Relaxed structures: amorphous SiO2/HfO2 with an oxide layer of 75% Te and 25% Ti

Each slab has the added oxide between SiO2 below and HfO2 above. Learned potentials melted, quenched and relaxed it. DFT then relaxed only its middle, for up to 12 steps.

A slab (Hf24O112Si24Te6Ti2), relaxed in r2SCAN:
168
Lattice="10.5 0 0 0 10.5 0 0 0 30" pbc="T T F"
O 0.847 8.879 5.204
O 0.932 1.259 5.42
O 0.265 6.257 5.531
O 2.784 7.264 5.547
Si 1.23 7.497 5.974
O 1.045 3.868 6.125
Si 0.783 10.255 6.055
O 8.918 4.305 6.193
O 5.348 8.243 6.157
O 4.71 5.647 6.284
Si 10.377 4.962 6.438
Si 4.135 7.156 6.403
Si 1.398 2.364 6.549
O 9.794 10.191 6.652
O 8.168 1.87 6.775
O 4.761 0.127 6.941
O 2.973 2.084 6.85
O 6.418 3.913 6.971
Si 7.937 3.423 7.148
O 2.071 10.156 7.074
Si 5.804 9.42 7.225
O 7.31 9.97 7.156
Si 8.584 0.428 7.399
Si 3.33 0.616 7.48
Si 5.347 4.935 7.6
O 1.03 7.616 7.604
O 0.608 2.029 7.93
O 10.328 5.417 8
O 3.703 7.353 7.962
O 4.253 4.157 8.509
O 5.888 6.121 8.622
O 8.192 3.64 8.722
O 5.713 8.797 8.728
Si 0.256 6.779 8.769
O 9.165 0.664 8.92
Si 4.938 7.411 9.019
O 3.46 0.611 9.087
Si 10.428 1.598 9.336
O 9.489 7.565 9.439
O 1.258 6.237 9.941
O 2.529 2.897 10.02
Si 3.887 3.79 10.059
O 1.024 0.754 10.185
Si 8.678 3.781 10.244
Si 2.556 1.271 10.257
O 10.019 2.866 10.264
O 8.793 5.372 10.515
O 4.622 7.513 10.568
O 4.907 2.834 10.932
O 3.726 5.131 10.936
Si 9.064 6.905 10.879
O 7.661 3.159 11.379
Si 1.263 6.308 11.575
O 3.264 0.937 11.666
Si 3.991 6.547 11.68
O 10.4 7.173 11.803
O 7.994 7.566 11.913
O 2.539 7.153 12.069
Si 4.354 2.005 12.239
O 1.194 4.959 12.47
O 9.309 4.429 12.811
O 4.933 6.536 12.958
O 5.518 1.254 13.099
O 3.577 3.008 13.248
Te 7.906 3.26 13.304
O 6.411 4.451 13.414
Te 8.921 8.232 13.551
Te 0.156 4.726 14.179
O 9.805 6.831 14.326
O 0.043 2.776 14.456
Te 5.684 5.822 14.604
O 7.379 8.101 14.595
Si 5.308 0.923 14.723
Si 3.717 3.323 14.842
O 3.918 0.086 14.907
O 4.073 4.928 14.972
O 8.604 4.599 15.064
O 6.554 0.131 15.316
O 4.97 2.41 15.361
O 2.339 3.166 15.613
Ti 0.788 2.156 16.111
O 6.279 4.874 16.41
O 2.825 8.776 16.37
Si 3.28 10.379 16.406
O 9.77 0.818 16.523
Hf 6.923 8.915 16.465
O 1.938 0.751 16.615
O 7.722 2.646 16.601
Te 8.035 4.479 16.868
O 8.518 7.896 17.144
O 0.152 3.35 17.316
O 0.584 7.59 17.343
O 5.713 7.678 17.333
O 4.48 0.145 17.456
Ti 8.428 1.238 17.56
Te 2.364 7.769 17.913
O 7.25 10.306 17.936
Si 9.682 7.611 18.204
O 2.086 9.396 18.889
O 1.791 5.31 18.987
O 9.518 6.193 18.979
O 9.445 1.557 19.12
O 6.909 2.178 19.113
Hf 5.523 0.456 19.196
O 6.951 5.367 19.188
O 9.769 8.967 19.19
O 1.548 1.958 19.291
O 4.382 2.191 19.287
Hf 0.646 3.815 19.291
O 4.425 5.44 19.259
Hf 5.623 7.083 19.265
O 4.81 8.988 19.467
Hf 0.595 0.216 19.607
Hf 5.699 3.791 19.739
O 7.233 7.557 20.37
O 2.107 7.401 20.486
O 7.207 0.155 20.665
Hf 8.203 1.977 20.738
O 9.644 3.908 20.73
Hf 2.965 5.566 20.693
Hf 8.424 5.655 20.665
Hf 3.027 2.046 20.795
Hf 3.275 9.005 20.805
Hf 8.482 9.025 20.849
O 1.895 3.783 21
O 1.95 0.185 21.056
O 4.481 0.394 21.145
O 7.157 3.736 21.134
O 9.769 0.263 21.23
O 4.517 7.196 21.23
O 4.416 3.785 21.286
O 9.547 7.278 21.357
O 3.305 2.043 22.883
O 8.552 2.042 22.88
O 3.3 5.535 22.886
O 8.55 5.535 22.887
O 3.304 9.034 22.887
O 8.552 9.032 22.885
O 0.578 2.038 23.08
O 5.829 2.037 23.075
O 0.576 5.537 23.089
O 5.827 5.536 23.083
O 0.578 9.034 23.083
O 5.828 9.035 23.08
Hf 4.716 0.287 23.369
Hf 9.966 0.287 23.367
Hf 4.712 3.786 23.368
Hf 9.963 3.786 23.372
Hf 4.713 7.284 23.369
Hf 9.963 7.286 23.375
Hf 2.05 2.037 24.467
Hf 7.3 2.037 24.464
Hf 2.049 5.535 24.472
Hf 7.298 5.535 24.47
Hf 2.049 9.035 24.471
Hf 7.298 9.035 24.468
O 3.343 0.288 24.839
O 8.592 0.289 24.834
O 3.341 3.786 24.842
O 8.592 3.785 24.844
O 3.34 7.285 24.84
O 8.59 7.286 24.846
O 0.903 0.287 24.893
O 6.153 0.288 24.893
O 0.9 3.785 24.899
O 6.15 3.785 24.893
O 0.9 7.288 24.903
O 6.15 7.287 24.896
